Relaxed structures: P6/mmm SrPd5(10-10) on Fm-3m CaSe(100)

3 cells of SrPd5(10-10) on 4 of CaSe(100), with [0001] along [011]; the film is strained by +3.6% and −4.7% in the plane and +1.4% along its normal. The learned potential PET-MAD placed the film on the substrate, for up to three pairs of terminations. DFT then relaxed up to 6 Å on each side of the interface, with the rest of the substrate held and the rest of the film rigid, and the same atoms of each slab alone.

The interface (28 Ca, 45 Pd, 28 Se and 9 Sr atoms), relaxed in r2SCAN+rVV10:
110
Lattice="4.1864 0 0 0 16.7454 0 0 0 46.08" pbc="T T F"
Se 2.094 2.092 6.915
Se 2.094 6.279 6.915
Se 2.094 10.465 6.915
Se 2.094 14.651 6.915
Ca 0.001 -0.001 7.026
Ca 0.001 4.185 7.026
Ca 0.001 8.372 7.026
Ca 0.001 12.558 7.026
Se 4.185 -0.001 9.921
Ca 2.094 2.093 9.88
Se 4.185 4.186 9.921
Ca 2.094 6.279 9.88
Se 4.185 8.372 9.921
Ca 2.094 10.466 9.88
Se 4.185 12.559 9.921
Ca 2.094 14.652 9.88
Ca 0 0 12.859
Se 2.093 2.093 12.859
Ca 0 4.186 12.859
Se 2.093 6.279 12.859
Ca 0 8.373 12.859
Se 2.093 10.466 12.859
Ca 0 12.559 12.859
Se 2.093 14.652 12.859
Se 0 0 15.819
Ca 2.093 2.093 15.819
Se 0 4.186 15.819
Ca 2.093 6.279 15.819
Se 0 8.373 15.819
Ca 2.093 10.466 15.819
Se 0 12.559 15.819
Ca 2.093 14.652 15.819
Ca 0 0 18.779
Se 2.093 2.093 18.779
Ca 0 4.186 18.779
Se 2.093 6.279 18.779
Ca 0 8.373 18.779
Se 2.093 10.466 18.779
Ca 0 12.559 18.779
Se 2.093 14.652 18.779
Ca 2.09 10.465 21.646
Se 4.183 12.558 21.606
Ca 2.091 14.65 21.648
Se 4.185 8.364 21.745
Se 4.185 0.006 21.751
Ca 2.094 2.094 21.817
Ca 2.093 6.275 21.816
Se 0.001 4.184 21.907
Se 2.081 10.615 24.523
Ca 4.171 12.552 24.459
Se 2.082 14.489 24.525
Ca 4.176 8.727 24.699
Ca 4.177 16.373 24.71
Se 2.11 1.921 24.884
Se 2.106 6.45 24.877
Ca 0.013 4.205 25.075
Pd 0.035 1.613 26.496
Pd 0.036 6.799 26.538
Pd 2.134 10.975 27.06
Pd 2.134 14.14 27.063
Pd 0.044 12.558 27.166
Pd 2.131 0.118 27.38
Pd 2.13 5.529 27.443
Pd 2.131 8.254 27.411
Pd 2.129 2.822 27.489
Pd 0.039 9.741 28.07
Pd 0.039 15.386 28.063
Pd 0.036 4.187 28.244
Sr 0.037 1.383 29.73
Sr 0.038 6.995 29.736
Pd 2.132 9.857 29.665
Pd 2.132 15.28 29.66
Pd 2.131 4.205 29.79
Sr 0.032 12.567 29.911
Pd 0.039 9.756 31.269
Pd 0.039 15.377 31.268
Pd 0.038 4.191 31.351
Pd 2.132 0.006 32.097
Pd 2.131 2.798 32.093
Pd 2.132 5.588 32.097
Pd 2.131 8.38 32.093
Pd 2.132 11.17 32.097
Pd 2.131 13.962 32.093
Pd 0.039 1.403 32.88
Pd 0.039 6.985 32.88
Pd 0.039 12.566 32.88
Pd 2.132 1.401 34.441
Sr 0.039 4.196 34.442
Pd 2.132 6.982 34.441
Sr 0.039 9.778 34.442
Pd 2.132 12.564 34.441
Sr 0.039 15.359 34.442
Pd 0.04 1.403 35.977
Pd 0.04 6.985 35.977
Pd 0.04 12.567 35.977
Pd 2.132 0.008 36.814
Pd 2.133 2.798 36.812
Pd 2.132 5.59 36.814
Pd 2.133 8.38 36.812
Pd 2.132 11.172 36.814
Pd 2.133 13.962 36.812
Pd 0.041 4.193 37.621
Pd 0.041 9.775 37.621
Pd 0.041 15.356 37.621
Sr 0.039 1.404 38.969
Sr 0.039 6.985 38.969
Sr 0.039 12.567 38.969
Pd 2.132 4.19 39.195
Pd 2.132 9.772 39.195
Pd 2.132 15.354 39.195

The strained slab of P6/mmm SrPd5(10-10) alone (45 Pd and 9 Sr atoms), relaxed in r2SCAN+rVV10:
54
Lattice="4.1864 0 0 0 16.7454 0 0 0 25.6" pbc="T T F"
Pd 0.04 1.405 6.597
Pd 0.04 6.987 6.597
Pd 0.04 12.569 6.597
Pd 2.134 0.046 7.313
Pd 2.134 2.764 7.314
Pd 2.134 5.628 7.313
Pd 2.134 8.346 7.314
Pd 2.134 11.21 7.313
Pd 2.134 13.928 7.314
Pd 0.04 4.197 7.93
Pd 0.04 9.778 7.93
Pd 0.04 15.36 7.93
Sr 0.041 1.406 9.602
Pd 2.133 4.198 9.596
Sr 0.041 6.988 9.602
Pd 2.133 9.78 9.596
Sr 0.041 12.57 9.602
Pd 2.133 15.362 9.596
Pd 0.04 4.197 11.169
Pd 0.04 9.779 11.169
Pd 0.04 15.361 11.169
Pd 2.134 0.009 11.942
Pd 2.133 2.801 11.939
Pd 2.134 5.591 11.942
Pd 2.133 8.383 11.939
Pd 2.134 11.173 11.942
Pd 2.133 13.965 11.939
Pd 0.04 1.406 12.726
Pd 0.04 6.988 12.726
Pd 0.04 12.569 12.726
Pd 2.134 1.404 14.287
Sr 0.041 4.199 14.288
Pd 2.134 6.985 14.287
Sr 0.041 9.781 14.288
Pd 2.134 12.567 14.287
Sr 0.041 15.362 14.288
Pd 0.041 1.407 15.823
Pd 0.041 6.988 15.823
Pd 0.041 12.57 15.823
Pd 2.133 0.011 16.659
Pd 2.134 2.801 16.657
Pd 2.133 5.593 16.659
Pd 2.134 8.383 16.657
Pd 2.133 11.175 16.659
Pd 2.134 13.965 16.657
Pd 0.042 4.196 17.467
Pd 0.042 9.778 17.467
Pd 0.042 15.359 17.467
Sr 0.04 1.407 18.814
Sr 0.04 6.988 18.814
Sr 0.04 12.57 18.814
Pd 2.133 4.193 19.041
Pd 2.133 9.775 19.041
Pd 2.133 15.357 19.041

The interface (28 Ca, 45 Pd, 28 Se and 9 Sr atoms), relaxed in r2SCAN+rVV10:
110
Lattice="4.1864 0 0 0 16.7454 0 0 0 46.08" pbc="T T F"
Se 2.094 2.092 6.663
Se 2.094 6.279 6.663
Se 2.094 10.465 6.663
Se 2.094 14.651 6.663
Ca 0.001 -0.001 6.775
Ca 0.001 4.185 6.775
Ca 0.001 8.372 6.775
Ca 0.001 12.558 6.775
Ca 2.094 2.093 9.628
Ca 2.094 6.279 9.628
Ca 2.094 10.466 9.628
Ca 2.094 14.652 9.628
Se 4.185 -0.001 9.67
Se 4.185 4.186 9.67
Se 4.185 8.372 9.67
Se 4.185 12.559 9.67
Ca 0 0 12.607
Se 2.093 2.093 12.607
Ca 0 4.186 12.607
Se 2.093 6.279 12.607
Ca 0 8.373 12.607
Se 2.093 10.466 12.607
Ca 0 12.559 12.607
Se 2.093 14.652 12.607
Se 0 0 15.568
Ca 2.093 2.093 15.568
Se 0 4.186 15.568
Ca 2.093 6.279 15.568
Se 0 8.373 15.568
Ca 2.093 10.466 15.568
Se 0 12.559 15.568
Ca 2.093 14.652 15.568
Ca 0 0 18.528
Se 2.093 2.093 18.528
Ca 0 4.186 18.528
Se 2.093 6.279 18.528
Ca 0 8.373 18.528
Se 2.093 10.466 18.528
Ca 0 12.559 18.528
Se 2.093 14.652 18.528
Se 0.025 0.005 21.405
Se 0.023 12.55 21.416
Ca 2.124 14.649 21.41
Ca 2.106 2.112 21.5
Se 0.001 4.171 21.531
Se 4.184 8.383 21.538
Ca 2.102 10.443 21.511
Ca 2.085 6.278 21.578
Ca 0.138 12.713 24.234
Ca 0.144 16.604 24.21
Se 2.219 14.659 24.331
Ca 4.144 4.041 24.526
Se 2.016 6.265 24.55
Ca 4.122 8.492 24.544
Se 2.127 1.934 24.564
Se 2.107 10.612 24.582
Pd 1.412 14.615 26.721
Pd 1.515 3.204 26.787
Pd 1.525 9.27 26.787
Sr 3.455 0.698 27.34
Sr 3.62 6.233 27.289
Sr 3.483 11.754 27.341
Pd 3.562 14.601 28.442
Pd 3.611 3.451 28.493
Pd 3.616 9.007 28.494
Pd 1.514 4.837 29.235
Pd 1.517 7.622 29.235
Pd 1.47 13.213 29.256
Pd 1.468 15.987 29.262
Pd 1.493 2.068 29.351
Pd 1.498 10.389 29.355
Pd 3.576 0.633 30.221
Pd 3.598 6.228 30.196
Pd 3.578 11.826 30.223
Pd 1.488 0.628 31.703
Sr 3.594 3.443 31.675
Pd 1.501 6.23 31.68
Sr 3.595 9.013 31.676
Pd 1.489 11.832 31.703
Sr 3.581 14.601 31.657
Pd 3.588 0.646 33.264
Pd 3.588 6.228 33.264
Pd 3.588 11.809 33.264
Pd 1.494 4.832 34.048
Pd 1.494 10.414 34.048
Pd 1.494 15.996 34.048
Pd 1.495 2.04 34.052
Pd 1.495 7.622 34.052
Pd 1.495 13.204 34.052
Pd 3.588 3.436 34.814
Pd 3.588 9.018 34.814
Pd 3.588 14.6 34.814
Sr 3.583 0.647 36.403
Pd 1.494 3.436 36.384
Sr 3.583 6.229 36.403
Pd 1.494 9.018 36.384
Sr 3.583 11.811 36.403
Pd 1.494 14.6 36.384
Pd 3.588 3.436 38.074
Pd 3.588 9.018 38.074
Pd 3.588 14.599 38.074
Pd 1.495 2 38.675
Pd 1.495 4.871 38.677
Pd 1.495 7.582 38.675
Pd 1.495 10.453 38.677
Pd 1.495 13.163 38.675
Pd 1.495 16.035 38.677
Pd 3.587 0.645 39.425
Pd 3.587 6.227 39.425
Pd 3.587 11.809 39.425

The strained slab of P6/mmm SrPd5(10-10) alone (45 Pd and 9 Sr atoms), relaxed in r2SCAN+rVV10:
54
Lattice="4.1864 0 0 0 16.7454 0 0 0 25.6" pbc="T T F"
Pd 1.516 3.434 6.542
Pd 1.516 9.017 6.542
Pd 1.516 14.597 6.542
Sr 3.608 0.641 6.791
Sr 3.607 6.222 6.791
Sr 3.61 11.805 6.791
Pd 3.61 3.432 8.13
Pd 3.609 9.014 8.13
Pd 3.61 14.595 8.13
Pd 1.516 2.037 8.928
Pd 1.516 4.827 8.928
Pd 1.516 7.619 8.928
Pd 1.516 10.408 8.93
Pd 1.516 13.201 8.928
Pd 1.516 15.991 8.928
Pd 3.61 0.642 9.785
Pd 3.61 6.223 9.784
Pd 3.61 11.805 9.784
Pd 1.516 0.64 11.309
Sr 3.609 3.432 11.304
Pd 1.516 6.223 11.309
Sr 3.611 9.013 11.304
Pd 1.516 11.805 11.309
Sr 3.61 14.595 11.304
Pd 3.61 0.64 12.88
Pd 3.61 6.221 12.88
Pd 3.61 11.803 12.88
Pd 1.517 2.034 13.667
Pd 1.516 4.826 13.664
Pd 1.517 7.616 13.667
Pd 1.516 10.408 13.664
Pd 1.517 13.198 13.667
Pd 1.516 15.99 13.664
Pd 3.61 3.43 14.43
Pd 3.61 9.012 14.43
Pd 3.61 14.594 14.43
Sr 3.606 0.641 16.019
Pd 1.516 3.43 16
Sr 3.606 6.223 16.019
Pd 1.516 9.012 16
Sr 3.606 11.805 16.019
Pd 1.516 14.594 16
Pd 3.61 3.43 17.69
Pd 3.61 9.012 17.69
Pd 3.61 14.593 17.69
Pd 1.517 1.994 18.29
Pd 1.517 4.865 18.293
Pd 1.517 7.576 18.29
Pd 1.517 10.447 18.293
Pd 1.517 13.157 18.29
Pd 1.517 16.029 18.293
Pd 3.609 0.639 19.041
Pd 3.609 6.221 19.041
Pd 3.609 11.803 19.041
